Relaxed structures: Mo3Re on amorphous HfSiO4

The learned potential PET-MAD made the oxide and the electrode by melting and quenching. DFT then relaxed the atoms toward forces of 0.1 eV/Å.

A periodic stack of oxide and electrode (Hf19Mo59O76Re20Si19), relaxed in r2SCAN:
193
Lattice="10.5 0 0 0 10.5 0 0 0 27.7214" pbc="T T T"
O 10.108 7.756 0.002
O 4.048 0.797 0.243
Hf 8.439 6.359 0.342
O 1.555 9.777 0.289
O 4.409 8.503 0.379
O 9.827 2.819 0.711
Si 5.9 3.909 1.247
O 4.452 4.718 1.268
O 7.108 5.01 1.252
O 9.252 10.429 1.373
Hf 0.966 6.838 1.571
O 3.058 6.68 1.676
Si 4.657 9.038 1.944
Si 1.737 9.953 1.89
O 9.856 5.717 2.003
O 7.984 7.561 2.106
O 6.001 9.928 2.068
Hf 9.92 1.783 2.306
O 1.867 4.579 2.398
Si 3.352 5.234 2.382
O 3.258 9.725 2.41
O 1.146 0.822 2.518
O 6.003 2.958 2.539
O 0.77 8.74 2.501
Hf 7.881 9.553 2.584
O 4.951 7.782 2.916
O 8.082 1.316 3.131
Hf 8.041 5.893 3.427
Si 7.151 2.583 3.642
O 8.128 3.884 3.676
O 1.313 6.724 3.668
O 4.038 5.144 3.851
O 0.168 2.797 3.955
Hf 0.569 4.873 4.013
O 8.82 9.041 4.208
Hf 0.071 8.183 4.524
O 9.586 6.209 4.628
O 6.726 6.376 4.729
Hf 5.124 7.423 4.808
O 6.42 2.14 4.986
O 3.09 1.833 5.225
Hf 1.175 1.651 5.346
O 1.948 4.555 5.41
O 0.776 10.142 5.36
Si 3.498 5.048 5.45
O 5.413 9.231 5.494
O 3.737 6.552 5.924
Hf 4.819 2.072 6.107
O 2.955 9.215 6.233
O 4.527 4.083 6.257
O 0.648 7.9 6.409
Si 1.413 9.374 6.835
Si 4.45 9.446 6.797
O 0.556 2.527 6.941
O 4.639 0.473 7.315
O 4.918 8.391 7.909
Mo 1.252 4.167 8.28
Mo 5.328 3.906 8.36
Mo 0.029 7.491 8.44
Mo 9.903 1.956 8.665
Mo 8.937 10.275 8.847
Mo 9.522 5.329 8.944
Mo 4.623 1.546 9.211
Mo 1.109 9.982 9.214
Mo 4.123 7.008 9.333
Mo 5.853 9.361 9.61
Re 7.156 1.456 9.68
Mo 3.418 4.269 9.782
Re 6.081 5.662 9.97
Mo 8.194 7.29 10.012
Mo 1.541 6.4 10.089
Re 2.275 1.534 10.188
Re 0.741 3.576 10.527
Mo 8.348 3.594 10.579
Mo 3.117 8.82 10.679
Re 10.402 8.588 10.879
Mo 10.138 1.077 11.156
Mo 7.914 9.77 11.182
Mo 5.748 3.377 11.386
Re 9.894 5.83 11.499
Mo 4.989 0.342 11.568
Re 5.882 8.042 11.706
Mo 4.02 6.208 12.027
Re 7.645 1.539 12.248
Mo 3.364 2.583 12.189
Mo 1.928 10.432 12.203
Mo 7.028 5.76 12.289
Mo 1.936 4.778 12.617
Re 9.915 3.274 12.739
Mo 1.177 7.631 12.822
Mo 8.531 7.751 13.01
Re 3.829 8.777 13.334
Re 9.761 9.928 13.396
Mo 6.542 10 13.633
Mo 7.688 3.789 13.694
Mo 0.933 1.634 13.918
Mo 5.583 2.21 14.002
Mo 5.099 4.764 14.096
Mo 10.259 5.525 14.081
Mo 5.662 7.294 14.467
Mo 3.786 0.589 14.558
Mo 2.626 6.551 14.588
Mo 8.403 1.403 14.703
Mo 2.742 3.469 14.802
Re 1.612 9.568 14.792
Re 7.928 6.041 14.971
Mo 8.196 8.851 15.542
Re 0.053 7.742 15.615
Mo 9.84 3.305 15.768
Mo 10.117 0.11 16.238
Re 6.335 0.929 16.197
Mo 1.233 4.967 16.325
Re 3.281 8.337 16.315
Re 5.558 9.091 16.25
Mo 6.863 3.957 16.429
Re 4.16 5.596 16.482
Mo 1.836 1.525 16.552
Mo 4.38 2.754 16.6
Re 9.341 5.709 17.143
Mo 6.854 6.841 17.324
Mo 8.541 1.567 17.616
Mo 4.02 0.391 17.808
Mo 1.728 6.742 17.818
Mo 1.505 9.425 17.777
Re 7.491 9.49 17.891
Mo 9.574 8.125 18.12
Mo 0.275 2.866 18.186
Mo 2.698 3.959 18.216
Mo 4.723 7.326 18.418
Mo 6.283 1.968 18.552
Mo 8.198 4.095 18.595
Mo 5.346 4.855 18.584
Mo 10.389 0.18 19.095
Mo 2.057 1.337 19.455
Mo 4.266 2.585 19.603
Hf 7.394 6.713 20.151
O 5.319 6.241 20.289
O 9.245 7.652 20.286
O 8.115 4.845 20.664
O 10.012 10.019 21.096
Hf 4.095 5.161 21.47
Si 10.002 8.439 21.484
O 2.109 1.67 21.669
O 4.254 3.134 21.724
Hf 0.126 1.339 21.782
O 0.938 7.742 21.775
O 9.527 2.924 21.942
Si 8.933 4.412 22.019
O 2.262 5.515 21.985
O 7.012 7.361 21.991
O 10.123 5.474 22.212
Si 0.973 6.292 22.534
Si 3.403 2.036 22.595
O 4.279 0.724 22.882
O 9.243 8.338 22.907
Si 7.642 8.251 23.148
O 7.008 9.729 23.144
O 4.849 5.747 23.223
O 7.921 4.495 23.289
O 0.4 0.604 23.609
O 6.825 2.087 23.605
Hf 5.834 0.489 24.02
O 2.967 2.759 23.971
O 1.004 6.502 24.147
Si 7.248 3.455 24.334
O 7.47 7.676 24.665
Si 4.893 5.375 24.777
O 5.908 4.127 24.974
Si 0.853 0.181 25.062
O 2.434 0.19 25.336
Si 2.624 3.545 25.333
O 3.331 5.018 25.271
O 8.282 3.062 25.514
O 1.044 3.651 25.5
O 0.33 9.139 25.497
O 5.571 9.279 25.619
O 5.013 1.214 25.747
Hf 0.869 7.207 25.919
O 5.16 6.415 25.992
Si 7.003 8.521 25.971
O 2.773 7.993 26.109
O 10.496 1.014 26.23
O 8.097 9.679 26.382
Hf 9.9 3.362 26.517
Hf 3.768 9.896 26.558
O 3.276 2.934 26.686
O 9.517 5.329 26.738
Si 4.569 2.038 27.066
O 7.128 7.503 27.22
Hf 3.699 6.697 27.305
Hf 9.859 9.845 27.26
O 1.703 6.121 27.428
O 5.771 2.953 27.672

A periodic stack of oxide and electrode (Hf19Mo59O76Re20Si19), relaxed in r2SCAN:
193
Lattice="10.5 0 0 0 10.5 0 0 0 26.1267" pbc="T T T"
O 4.948 3.434 0.151
O 6.936 5.084 0.166
O 2.982 5.422 0.223
Si 6.1 6.492 0.202
Si 6.573 3.5 0.286
Si 3.373 3.835 0.3
O 3.05 8.143 0.316
Si 2.54 9.687 0.364
O 7.011 7.718 0.676
O 6.249 0.05 0.952
O 10.119 6.064 0.99
Si 10.02 10.018 1.018
Si 3.358 6.73 1.122
O 3.51 0.154 1.276
O 1.165 9.792 1.307
O 4.943 6.492 1.369
O 7.243 2.941 1.636
O 9.188 8.876 1.743
O 2.987 3.328 1.796
O 9.96 0.898 1.884
Si 4.975 0.252 2.011
O 10.379 3.36 1.951
Hf 7.269 8.95 2.189
O 2.511 6.749 2.475
Hf 8.79 2.454 2.741
Hf 10.454 5.144 2.694
O 5.164 9.365 2.884
Hf 1.125 0.759 3.147
O 5.028 1.449 3.063
O 7.89 0.199 3.269
Si 2.843 3.467 3.382
O 1.732 4.583 3.734
O 8.88 4.372 3.795
O 7.052 7.975 3.939
O 2.547 1.973 3.963
O 4.198 3.81 4.242
O 0.232 6.64 4.189
O 10.289 1.812 4.303
O 0.928 9.895 4.356
Hf 2.451 6.589 4.491
O 4.598 6.758 4.463
O 7.703 2.271 4.591
Si 7.606 0.642 4.78
O 2.914 8.47 4.86
Hf 4.875 8.847 4.875
Hf 4.706 1.831 5.075
O 6.13 0.215 5.246
Si 7.328 7.367 5.406
O 7.03 5.771 5.505
O 3.653 0.167 5.649
Hf 8.114 3.992 5.73
Hf 4.982 5.131 5.653
Si 10.153 6.789 5.703
O 8.837 7.752 5.828
O 8.782 0.328 5.901
Si 10.016 1.47 5.885
O 6.008 3.333 6.027
O 3.043 5.603 6.152
Hf 1.847 9.559 6.217
O 9.768 5.336 6.279
O 6.186 8.088 6.298
O 0.92 7.583 6.357
O 0.83 0.853 6.563
O 9.516 2.815 6.625
Mo 4.1 0.136 7.76
Mo 4.942 3.188 8.132
Mo 3.613 5.263 8.112
Mo 10.308 4.466 8.238
Mo 5.28 8.517 8.192
Mo 8.818 9.58 8.203
Mo 0.662 7.844 8.462
Mo 1.094 0.557 8.645
Mo 6.196 0.773 8.905
Re 1.983 3.59 9.099
Mo 6.304 5.74 9.13
Mo 8.158 3.631 9.26
Mo 2.59 9.049 9.554
Mo 3.328 1.584 9.802
Mo 2.017 6.16 9.848
Re 8.457 1.079 9.909
Mo 9.198 6.802 9.853
Mo 7.26 8.708 9.908
Re 10.19 9.63 10.235
Mo 4.684 7.094 10.376
Re 0.213 2.036 10.458
Mo 5.966 2.688 10.611
Mo 4.79 10.088 10.731
Mo 10.34 4.764 10.827
Mo 4.104 4.355 11
Mo 7.25 5.748 11.413
Mo 0.86 7.662 11.441
Mo 1.917 0.023 11.717
Re 8.359 3.056 11.846
Re 2.06 3.033 11.867
Mo 6.963 0.528 11.991
Mo 8.75 8.585 12.234
Re 6.099 8.538 12.417
Mo 3.464 8.332 12.485
Re 9.842 0.624 12.723
Re 4.052 1.426 12.683
Mo 2.051 5.711 12.714
Mo 4.984 6.016 12.979
Mo 9.819 6.215 13.013
Mo 5.811 3.249 13.258
Mo 0.067 3.42 13.418
Re 0.744 8.999 13.71
Re 7.957 4.578 14.033
Re 1.602 1.327 14.063
Mo 3.212 3.841 14.088
Mo 8.146 1.842 14.218
Re 7.412 7.062 14.176
Re 7.857 9.695 14.383
Mo 5.735 0.467 14.652
Mo 2.997 9.686 14.729
Re 5.208 8.336 14.81
Mo 2.844 6.676 14.873
Mo 0.32 5.606 15.308
Mo 9.47 7.986 15.299
Mo 5.572 5.746 15.493
Re 10.137 0.344 15.625
Mo 3.939 1.867 15.585
Mo 6.339 3.263 15.93
Re 1.332 2.966 16.009
Re 9.315 3.263 15.981
Mo 8.246 5.651 16.477
Mo 1.194 8.29 16.57
Re 7.615 0.9 16.737
Re 3.805 4.354 16.721
Mo 1.869 0.282 16.845
Mo 6.918 8.112 16.969
Mo 3.917 7.463 17.122
Mo 4.799 10.436 17.337
Mo 1.544 5.454 17.525
Mo 9.482 9.677 17.867
Mo 9.412 7.271 17.984
Mo 7.718 3.081 18.052
Mo 2.836 2.386 18.234
Mo 5.953 5.494 18.243
Mo 5.212 2.328 18.446
Hf 0.038 2.012 18.503
Mo 6.833 10.191 18.708
Mo 2.047 7.486 18.762
Mo 5.38 7.884 18.942
Mo 3.506 5.038 19.091
O 9.496 3.63 19.363
O 9.743 0.493 19.713
O 9.267 6.318 19.869
O 1.598 2.208 19.98
O 7.173 4.625 20
Si 8.773 4.737 20.245
O 7.389 0.252 20.783
O 5.697 2.307 20.787
O 3.479 3.792 20.854
Si 8.975 0.725 21.14
Hf 5.447 4.352 21.279
Si 2.304 2.749 21.356
Si 9.666 6.65 21.45
Si 6.131 0.966 21.612
O 0.724 6.965 21.588
O 8.858 2.262 21.654
O 9.225 5.064 21.81
O 4.977 10.371 21.807
O 8.722 7.765 22.093
O 1.289 3.65 22.221
O 9.552 10.324 22.325
O 2.852 1.578 22.356
O 4.44 5.59 22.588
O 6.242 7.488 22.636
O 6.799 4.172 22.749
O 1.668 9.449 22.702
O 6.801 1.363 23.072
Hf 3.472 10.328 23.123
Hf 1.688 7.436 23.249
Si 7.652 7.887 23.339
O 3.695 8.002 23.337
Hf 8.2 3.085 23.39
Si 4.925 6.896 23.372
Hf 0.179 10.295 23.932
O 10.489 1.792 24.032
Hf 0.94 3.54 24.118
O 7.442 9.324 24.054
O 1.145 5.701 24.226
O 8.171 6.819 24.423
O 0.225 8.071 24.448
O 9.524 4.27 24.527
O 4.781 0.132 24.622
Hf 6.614 0.383 24.919
O 5.307 6.682 24.934
O 2.149 10.264 25.043
O 7.199 2.502 25.242
Hf 9.89 6.234 25.19
O 2.47 3.126 25.317
O 9.566 10.275 25.648

A periodic stack of oxide and electrode (Hf19Mo59O76Re20Si19), relaxed in r2SCAN:
193
Lattice="10.5 0 0 0 10.5 0 0 0 26.5738" pbc="T T T"
Si 4.603 5.102 0.03
Si 9.602 6.266 0.03
Si 2.083 6.856 0.087
O 6.35 0.683 0.336
Hf 6.021 2.738 0.265
O 9.196 7.854 0.286
O 9.448 0.28 0.542
O 5.592 6.227 0.534
O 4.044 10.083 0.571
O 6.233 8.692 0.798
O 1.965 8.226 0.998
O 4.323 3.943 1.137
Si 5.508 10.075 1.241
O 9.269 5.692 1.533
O 2.33 5.858 1.506
Hf 2.297 10.376 1.535
O 0.364 3.495 1.715
Si 5.789 7.363 1.652
Hf 2.297 3.607 1.871
O 2.76 1.687 2.039
O 6.856 3.617 1.963
Si 9.456 0.379 2.178
O 4.443 7.741 2.468
Hf 9.161 3.798 2.649
O 7.028 6.978 2.562
Hf 8.831 7.624 2.622
O 8.63 9.567 2.644
O 0.514 0.097 2.663
O 8.928 1.805 2.708
O 5.483 10.305 2.822
Hf 2.442 7.256 2.972
Si 6.116 3.922 3.419
O 2.687 9.345 3.417
O 5.18 5.259 3.494
O 0.475 7.557 3.492
O 2.334 4.079 3.766
O 5.294 2.66 3.987
O 10.015 4.686 4.204
O 7.443 4.21 4.334
Hf 4.713 9.293 4.369
O 8.751 7.504 4.608
Hf 1.439 0.097 4.718
O 1.038 1.998 4.717
O 3.237 6.601 4.67
Si 4.814 6.166 4.825
O 5.562 7.59 4.96
Si 10.271 7.807 5.005
Si 1.906 3.3 5.112
O 3.392 0.378 5.248
O 0.1 9.297 5.488
O 5.819 10.38 5.619
Si 10.285 5.096 5.735
Hf 4.92 1.775 5.75
O 3.213 2.975 6.013
O 5.255 5.152 6.05
O 0.313 6.631 5.99
O 1.036 4.171 6.213
O 6.82 2.326 6.397
Hf 7.081 4.262 6.403
O 8.959 4.955 6.662
Mo 2.937 10.483 7.34
Mo 5.445 9.802 7.588
Mo 0.383 10.482 7.885
Mo 3.002 8.162 7.994
Mo 7.453 1.33 8.128
Mo 2.689 3.3 8.165
Mo 4.839 5.127 8.333
Mo 8.494 9.446 8.513
Mo 8.084 5.862 8.597
Mo 5.816 7.656 8.696
Mo 4.524 1.641 8.839
Mo 0.519 6.461 8.974
Mo 9.613 2.345 9.072
Mo 1.703 1.37 9.58
Mo 0.85 8.877 9.8
Mo 3.101 6.391 9.956
Re 3.633 9.432 9.999
Mo 6.777 2.585 10.123
Re 1.181 4.078 10.177
Mo 6.307 10.172 10.206
Re 6.364 5.392 10.308
Mo 8.453 7.715 10.335
Re 3.925 3.896 10.447
Mo 9.063 0.175 10.537
Mo 9.082 4.733 10.536
Mo 5.596 7.808 11.207
Re 4.267 1.271 11.27
Re 0.342 6.569 11.375
Mo 9.726 2.403 11.743
Re 1.899 10.463 11.801
Re 2.492 7.904 12.033
Re 2.083 2.626 12.053
Mo 7.301 3.97 12.448
Re 6.534 1.258 12.494
Re 7.325 9.159 12.537
Mo 4.938 5.814 12.57
Mo 10.16 9.025 12.593
Re 2.389 5.232 12.674
Mo 8.1 6.52 12.73
Mo 4.538 9.478 12.882
Re 4.641 3.285 13.001
Mo 0.03 4.404 13.262
Mo 0.538 1.22 13.698
Re 8.553 0.456 13.984
Mo 3.673 1.05 14.014
Mo 0.426 7.18 14.118
Mo 1.941 9.437 14.29
Mo 8.642 2.973 14.395
Re 3.212 7.18 14.431
Mo 2.279 3.141 14.686
Re 6.684 5.025 14.689
Mo 5.768 7.575 14.662
Re 8.356 8.114 14.804
Mo 6.204 10.216 14.939
Mo 6.21 2.431 14.988
Re 4.154 4.789 15.143
Re 9.188 5.534 15.399
Re 10.096 9.768 15.63
Mo 1.411 5.511 15.748
Mo 4.011 9.289 16.15
Mo 1.858 0.779 16.319
Mo 10.321 2.499 16.254
Mo 7.883 1.012 16.747
Mo 4.461 1.501 16.718
Mo 1.678 8.23 16.781
Mo 6.6 6.465 16.901
Mo 4.039 6.544 16.981
Mo 9.627 7.345 17.027
Mo 8.032 3.939 17.074
Mo 7.293 8.991 17.075
Mo 2.421 3.717 17.197
Mo 5.389 3.916 17.254
Mo 10.393 4.412 17.919
Mo 10.132 10.404 17.956
Mo 2.616 10.26 18.328
Mo 5.653 0.082 18.423
Mo 4.667 8.342 18.465
Mo 0.589 2.138 18.819
Mo 8.593 2.2 18.901
Si 3.555 2.425 18.91
O 2.471 1.42 19.92
O 4.612 2.999 20.038
O 3.818 8.2 20.456
O 5.246 0.303 20.611
O 7.602 2.119 20.828
O 2.224 5.896 21.103
Si 3.521 6.84 21.291
O 4.856 5.945 21.363
Hf 5.626 2.14 21.458
O 10.453 1.477 21.578
Hf 1.878 1.437 21.851
Hf 4.401 9.579 21.978
O 8.489 9.835 22.214
O 2.123 3.417 22.283
Si 1.674 4.969 22.338
Hf 8.645 1.282 22.363
O 6.125 8.655 22.4
O 2.274 10 22.422
O 7.135 5.209 22.506
O 3.956 1.533 22.588
O 0.134 5.252 22.589
Si 5.575 5.362 22.697
O 5.058 3.801 22.816
O 3.337 7.588 22.767
Si 7.634 8.706 22.984
O 6.544 1.119 23.164
O 8.508 7.383 23.191
Hf 8.853 5.435 23.426
O 8.805 3.205 23.573
O 2.612 5.314 23.676
O 5.035 6.255 23.977
O 1.865 1.498 24.073
Hf 3.692 2.995 24.103
O 4.285 9.759 24.111
Si 3.443 6.662 24.2
Hf 2.136 9.773 24.428
O 8.909 0.895 24.512
O 0.277 9.232 24.604
O 7.407 9.241 24.603
Hf 5.868 0.19 24.756
Si 8.959 2.451 25.009
O 2.571 7.8 25.104
O 4.796 1.799 25.277
O 8.825 5.539 25.4
O 5.26 4.159 25.47
Si 1.372 1.997 25.576
O 10.425 2.668 25.649
Hf 9.187 9.545 25.643
O 2.453 3.138 25.907
O 3.357 5.912 25.909
O 7.771 2.832 26.014
O 1.605 0.502 26.236
O 0.665 6.262 26.152

A periodic stack of oxide and electrode (Hf19Mo59O76Re20Si19), relaxed in r2SCAN:
193
Lattice="10.5 0 0 0 10.5 0 0 0 27.0587" pbc="T T T"
Si 8.798 8.858 0.194
O 1.99 2.969 0.381
O 8.576 10.479 0.372
Hf 7.827 4.071 0.481
O 1.41 0.202 0.684
O 4.182 1.658 0.916
O 5.661 7.282 0.908
Hf 0.446 4.401 1.058
O 2.743 7.909 1.241
O 7.22 2.167 1.382
O 5.926 4.449 1.48
O 8.567 7.944 1.47
Si 7.647 0.604 1.564
O 6.347 10.156 1.668
Hf 4.74 9.039 1.771
Hf 2.164 1.559 1.885
O 8.997 5.054 1.884
O 0.796 6.294 2.296
O 0.511 2.787 2.44
Hf 5.249 2.688 2.451
Si 2.252 7.026 2.554
Hf 5.515 5.984 2.717
O 3.381 10.3 2.655
O 3.491 5.986 2.787
O 8.597 0.492 2.926
Hf 9.17 6.792 3.021
O 3.322 2.889 3.155
O 5.113 8.002 3.449
O 1.236 0.462 3.638
O 7.196 6.603 3.714
O 1.992 8.236 3.653
O 5.683 1.373 3.76
Si 2.399 9.813 3.901
Hf 10.064 1.958 4.043
O 5.862 4.099 4.009
O 9.246 8.608 3.972
O 8.433 3.083 4.18
Si 8.516 9.973 4.276
O 6.987 9.824 4.79
O 9.729 6.089 4.928
Si 7.103 3.555 4.979
Hf 2.669 3.542 5.061
O 2.108 5.412 5.153
O 3.337 9.894 5.224
O 9.271 0.487 5.304
O 0.91 2.659 5.326
Hf 6.245 7.961 5.274
Hf 5.334 0.778 5.64
O 3.889 2.128 5.814
O 7.5 4.801 5.931
O 6.679 2.365 6.047
Si 8.574 5.991 6.089
O 4.744 6.907 6.154
O 7.768 7.349 6.334
Hf 0.994 6.314 6.492
O 1.465 8.244 6.451
O 5.361 9.444 6.67
Hf 3.511 8.428 6.843
Mo 8.981 1.327 7.302
Mo 0.704 1.875 7.319
O 9.61 5.649 7.318
Mo 4.024 5.393 7.49
Mo 3.756 2.707 7.804
Mo 6.715 2.972 8.224
Mo 1.314 9.012 8.459
Mo 9.012 3.829 8.644
Mo 1.704 3.885 8.609
Mo 4.822 10.409 8.677
Mo 2.414 6.346 9.062
Re 2.376 0.918 9.169
Mo 9.825 10.268 9.183
Mo 9.874 6.554 9.277
Mo 7.59 1.068 9.703
Mo 4.877 4.728 9.714
Re 7.453 5.447 9.9
Mo 10.326 2.191 9.99
Re 3.281 8.743 9.988
Mo 5.115 2.056 10.137
Re 5.493 7.245 10.163
Mo 8.342 8.38 10.412
Re 6 9.715 10.733
Mo 2.584 2.941 10.876
Mo 0.895 7.811 10.932
Mo 0.328 4.877 10.957
Mo 1.025 0.19 11.383
Mo 8.005 3.405 11.411
Re 3.177 5.811 11.453
Re 3.761 0.299 11.557
Mo 8.844 0.443 12.008
Mo 8.965 6.224 12.05
Mo 6.047 5.897 12.296
Re 6.434 1.331 12.49
Mo 4.694 3.386 12.52
Mo 0.152 2.456 12.611
Mo 4.069 7.887 12.593
Mo 6.977 8.334 12.655
Re 9.791 8.718 12.858
Mo 1.231 6.694 13.187
Re 2.008 4.2 13.28
Re 2.033 9.346 13.334
Mo 2.623 1.575 13.469
Mo 7.044 4.094 13.772
Mo 4.826 10.038 13.813
Mo 9.745 4.59 13.902
Mo 4.044 5.568 14.122
Mo 8.493 2.088 14.312
Mo 0.036 0.231 14.479
Mo 8.373 7.037 14.512
Mo 7.575 10.071 14.484
Re 5.395 1.749 14.899
Mo 5.851 7.405 15.117
Re 0.68 2.812 15.264
Re 0.493 8.246 15.325
Mo 3.167 8.148 15.412
Re 1.565 5.574 15.573
Mo 2.801 0.456 15.716
Mo 3.285 3.289 15.65
Mo 5.852 4.215 16.149
Mo 8.687 3.974 16.472
Mo 5.567 9.757 16.511
Re 9.705 6.273 16.576
Mo 8.401 8.954 16.571
Re 7.226 1.569 16.752
Re 3.911 5.85 16.85
Mo 9.829 1.523 16.985
Mo 6.839 6.57 17.252
Mo 0.383 9.825 17.351
Mo 0.862 4.19 17.483
Re 1.781 7.382 17.536
Mo 4.748 1.58 17.728
Mo 1.94 1.871 17.784
Re 4.731 7.929 17.943
Mo 2.92 9.847 18.008
Mo 6.919 3.499 18.253
Mo 3.813 3.869 18.293
Mo 9.743 7.717 18.424
Mo 7.286 10.178 18.457
Mo 4.989 10.144 19.431
O 0.548 4.751 19.953
O 3.143 3.928 20.306
O 8.94 6.742 20.263
O 8.527 4.034 20.397
Si 9.598 5.263 20.575
Hf 4.573 2.481 20.722
O 7.229 9.727 20.691
Si 1.842 4.62 20.993
O 6.165 3.473 21.183
O 5.269 0.607 21.381
O 7.92 1.556 21.408
Si 7.712 3.15 21.518
O 2.215 6.108 21.474
Hf 7.761 8.014 21.64
Si 6.865 0.418 21.964
O 9.977 5.333 22.134
O 1.52 3.616 22.208
O 6.248 7.158 22.577
O 2.598 8.488 22.559
Si 2.397 6.926 22.863
O 9.214 7.697 22.934
O 2.136 1.187 22.951
O 3.993 2.973 23.042
O 8.112 3.599 23.003
O 7.502 9.715 22.997
Si 2.347 2.747 23.298
Si 9.961 6.342 23.394
O 6.389 1.267 23.535
O 3.791 6.342 23.547
Hf 3.042 10.065 23.674
Si 5.39 6.446 23.766
O 1.035 6.609 23.769
O 6.126 4.955 23.908
O 4.911 9.486 24.14
Si 7.716 4.49 24.284
O 8.92 5.579 24.447
Hf 5.268 2.756 24.672
O 1.86 3.309 24.735
Hf 6.561 10.076 24.751
O 2.004 9.363 25.082
O 3.735 1.274 25.216
O 5.617 7.116 25.239
O 7.234 3.477 25.483
O 4.103 3.865 25.882
O 5.97 1.04 26.101
Si 2.48 3.885 26.138
O 7.446 8.525 26.235
Si 4.415 0.778 26.614
Si 6.527 7.114 26.575
O 10.234 8.553 26.628
O 1.692 5.21 26.677
O 7.465 5.852 26.683
O 9.642 3.621 26.938
Hf 1.647 9.011 26.919
O 4.082 9.74 26.967
